Relaxed surfaces of Ni2ZnGe (Fm-3m)

Miller indices refer to the conventional cell with roughly a = 5.7 Å. A slab's termination, or an adsorbate's site, needn't be the most stable one. Unless it was free, the lattice is the bulk crystal's, which may come from another functional.

A (110) slab (7 Ge, 14 Ni and 7 Zn atoms), relaxed in r2SCAN:
28
Lattice="4.0562 0 0 0 5.7363 0 0 0 26.1485" pbc="T T F"
Zn 0 2.868 6.8
Ge 0 0 6.906
Ni 2.028 1.371 7.115
Ni 2.028 4.366 7.115
Ni 0 1.436 9.034
Ge 2.028 2.868 8.96
Ni 0 4.3 9.034
Zn 2.028 0 9.077
Ni 2.028 1.456 11.043
Zn 0 2.868 11.05
Ni 2.028 4.28 11.043
Ge 0 0 11.053
Zn 2.028 0 13.074
Ni 0 1.424 13.074
Ge 2.028 2.868 13.074
Ni 0 4.313 13.074
Ge 0 0 15.096
Ni 2.028 1.456 15.105
Zn 0 2.868 15.099
Ni 2.028 4.28 15.105
Zn 2.028 0 17.072
Ni 0 1.436 17.115
Ni 0 4.3 17.115
Ge 2.028 2.868 17.188
Ni 2.028 1.371 19.033
Ni 2.028 4.366 19.033
Ge 0 0 19.243
Zn 0 2.868 19.348

A (331) slab (16 Ge, 32 Ni and 16 Zn atoms), relaxed in r2SCAN with the first 26 atoms held:
64
Lattice="8.1124 0 0 2.0281 8.8402 0 0 0 24.508" pbc="T T F"
Ge 4.056 6.514 10.28
Ge 8.112 6.514 10.28
Ni 2.028 5.118 10.609
Ni 6.084 5.118 10.609
Zn 4.056 3.722 10.938
Zn 8.112 3.722 10.938
Ni 2.028 2.326 11.267
Ni 6.084 2.326 11.267
Ge 4.056 0.931 11.596
Ge 8.112 0.931 11.596
Ni 4.056 8.375 11.925
Ni 8.112 8.375 11.925
Zn 2.028 6.979 12.254
Zn 6.084 6.979 12.254
Ni 4.056 5.583 12.583
Ni 8.112 5.583 12.583
Ge 2.028 4.187 12.912
Ge 6.084 4.187 12.912
Ni 4.056 2.792 13.241
Ni 8.112 2.792 13.241
Zn 2.028 1.396 13.57
Zn 6.084 1.396 13.57
Ni 0 0 13.899
Ni 4.056 0 13.899
Ge 4.056 7.444 14.228
Ge 8.112 7.444 14.228
Zn 4.055 2.761 7.135
Ni 2.117 1.25 7.571
Ni 5.985 1.238 7.572
Ge 6.079 8.726 7.578
Ge 8.106 0.029 7.658
Zn 2.034 6.042 8.018
Zn 6.069 6.041 8.035
Ni 4.038 7.52 8.127
Ni 8.12 7.501 8.124
Ge 1.992 3.374 8.727
Ge 6.11 3.364 8.743
Ni 4.051 4.723 8.683
Ni 8.106 4.784 8.733
Ni 8.109 2.093 9.009
Ni 4.054 1.807 9.389
Zn 1.928 0.494 9.73
Zn 6.178 0.488 9.732
Ni 2.027 7.792 9.961
Ni 6.078 7.923 9.975
Ni 2.034 6.035 14.533
Ni 6.085 6.166 14.547
Zn 4.157 4.624 14.778
Zn 8.018 4.63 14.776
Ni 2.031 3.311 15.119
Ni 6.088 3.025 15.499
Ni 6.091 0.334 15.775
Ni 2.033 0.395 15.825
Ge 4.092 1.744 15.781
Ge 8.087 1.754 15.765
Ni 4.074 6.438 16.381
Ni 8.105 6.458 16.384
Zn 2.044 7.917 16.473
Zn 6.078 7.916 16.49
Ge 6.09 5.089 16.85
Ni 3.967 3.868 16.937
Ni 8.211 3.88 16.936
Ge 2.033 5.232 16.93
Zn 2.029 2.357 17.373

A (211) slab (9 Ge, 18 Ni and 9 Zn atoms), relaxed in r2SCAN:
36
Lattice="4.0562 0 0 0 9.9356 0 0 0 23.3473" pbc="T T F"
Zn 0 1.598 6.934
Ge 0 6.599 7.03
Ni 0 9.115 7.224
Ni 0 4.201 7.292
Ge 2.028 3.194 7.911
Zn 2.028 8.134 7.912
Ni 2.028 0.718 8.123
Ni 2.028 5.651 8.195
Ni 0 2.509 9.317
Ge 0 9.923 9.349
Ni 0 7.451 9.367
Zn 0 4.992 9.47
Zn 2.028 1.64 10.42
Ge 2.028 6.598 10.498
Ni 2.028 9.055 10.466
Ni 2.028 4.097 10.57
Ni 0 0.814 11.595
Ge 0 3.312 11.674
Zn 0 8.28 11.674
Ni 0 5.81 11.752
Ge 2.028 0.026 12.849
Ni 2.028 2.527 12.777
Zn 2.028 4.984 12.927
Ni 2.028 7.505 12.881
Zn 0 1.631 13.877
Ni 0 4.115 14.03
Ge 0 6.636 13.999
Ni 0 9.109 13.98
Ni 2.028 0.973 15.152
Ni 2.028 5.905 15.225
Ge 2.028 3.43 15.436
Zn 2.028 8.425 15.435
Ni 0 2.423 16.056
Ni 0 7.444 16.124
Ge 0 0.025 16.317
Zn 0 5.026 16.414
